Relaxed surfaces of MgPb (P4/mmm)

Miller indices refer to the conventional cell with roughly a = 3.4 Å, c = 4.4 Å. A slab's termination, or an adsorbate's site, needn't be the most stable one. Unless it was free, the lattice is the bulk crystal's, which may come from another functional.

A (101) slab (3 Mg and 3 Pb atoms), relaxed in RPBE:
6
Lattice="3.5387 0 0 0 5.6393 0 0 0 19.9306" pbc="T T F"
Pb 1.769 0.524 7.174
Mg 0 3.33 7.282
Mg 0 1.198 9.965
Pb 1.769 4.018 9.965
Mg 0 4.705 12.648
Pb 1.769 1.872 12.757

A (101) slab with H added as an adsorbate (1 H, 6 Mg and 6 Pb atoms), relaxed in RPBE with the first 8 atoms held:
13
Lattice="3.5387 5.6393 0 -3.5387 5.6393 0 0 0 19.9306" pbc="T T F"
Pb -1.769 6.164 5.924
Pb 1.769 6.164 5.924
Mg 0 3.33 6.032
Mg 0 8.97 6.032
Mg 0 1.198 8.715
Pb -1.769 4.018 8.715
Pb 1.769 4.018 8.715
Mg 0 6.837 8.715
Pb 1.77 7.185 11.329
Mg -0.189 4.703 11.447
Pb -1.768 7.803 11.425
Mg 0.192 10.342 11.445
H -1.768 4.776 12.487

A (101) slab with H added as an adsorbate (1 H, 6 Mg and 6 Pb atoms), relaxed in RPBE with the first 8 atoms held:
13
Lattice="3.5387 5.6393 0 -3.5387 5.6393 0 0 0 19.9306" pbc="T T F"
Pb -1.769 6.164 5.924
Pb 1.769 6.164 5.924
Mg 0 3.33 6.032
Mg 0 8.97 6.032
Mg 0 1.198 8.715
Pb -1.769 4.018 8.715
Pb 1.769 4.018 8.715
Mg 0 6.837 8.715
H -1.769 7.081 9.801
Mg -0.006 4.524 11.357
Pb 1.769 7.286 11.376
Mg 0.006 10.163 11.357
Pb -1.769 7.339 11.83

A (101) slab with H added as an adsorbate (1 H, 6 Mg and 6 Pb atoms), relaxed in RPBE with the first 8 atoms held:
13
Lattice="3.5387 5.6393 0 -3.5387 5.6393 0 0 0 19.9306" pbc="T T F"
Pb -1.769 6.164 5.924
Pb 1.769 6.164 5.924
Mg 0 3.33 6.032
Mg 0 8.97 6.032
Mg 0 1.198 8.715
Pb -1.769 4.018 8.715
Pb 1.769 4.018 8.715
Mg 0 6.837 8.715
Mg 0 4.805 11.33
Mg 0 10.42 11.333
Pb -1.722 7.537 11.463
Pb 1.722 7.537 11.463
H 0 3.289 12.415

A (101) slab (6 Mg and 6 Pb atoms), relaxed in RPBE with the first 8 atoms held:
12
Lattice="3.5387 5.6393 0 -3.5387 5.6393 0 0 0 19.9306" pbc="T T F"
Pb -1.769 6.164 5.924
Pb 1.769 6.164 5.924
Mg 0 3.33 6.032
Mg 0 8.97 6.032
Mg 0 1.198 8.715
Pb -1.769 4.018 8.715
Pb 1.769 4.018 8.715
Mg 0 6.837 8.715
Mg 0.004 4.73 11.372
Mg -0.004 10.369 11.372
Pb -1.769 7.528 11.471
Pb 1.769 7.531 11.472

A (101) slab with CO added as an adsorbate (1 C, 6 Mg, 1 O and 6 Pb atoms), relaxed in RPBE with the first 8 atoms held:
14
Lattice="3.5387 5.6393 0 -3.5387 5.6393 0 0 0 19.9306" pbc="T T F"
Pb -1.769 6.164 5.924
Pb 1.769 6.164 5.924
Mg 0 3.33 6.032
Mg 0 8.97 6.032
Mg 0 1.198 8.715
Pb -1.769 4.018 8.715
Pb 1.769 4.018 8.715
Mg 0 6.837 8.715
Mg 0 4.654 11.377
Pb -1.745 7.452 11.403
Pb 1.745 7.452 11.403
Mg 0 10.317 11.378
C 0 10.202 13.638
O 0 10.128 14.787

A (101) slab with CO added as an adsorbate (1 C, 6 Mg, 1 O and 6 Pb atoms), relaxed in RPBE with the first 8 atoms held:
14
Lattice="3.5387 5.6393 0 -3.5387 5.6393 0 0 0 19.9306" pbc="T T F"
Pb -1.769 6.164 5.924
Pb 1.769 6.164 5.924
Mg 0 3.33 6.032
Mg 0 8.97 6.032
Mg 0 1.198 8.715
Pb -1.769 4.018 8.715
Pb 1.769 4.018 8.715
Mg 0 6.837 8.715
Mg -0.062 4.694 11.374
Pb 1.769 7.361 11.377
Pb -1.769 7.654 11.428
Mg 0.062 10.334 11.374
C -1.769 4.648 13.125
O -1.769 4.641 14.295
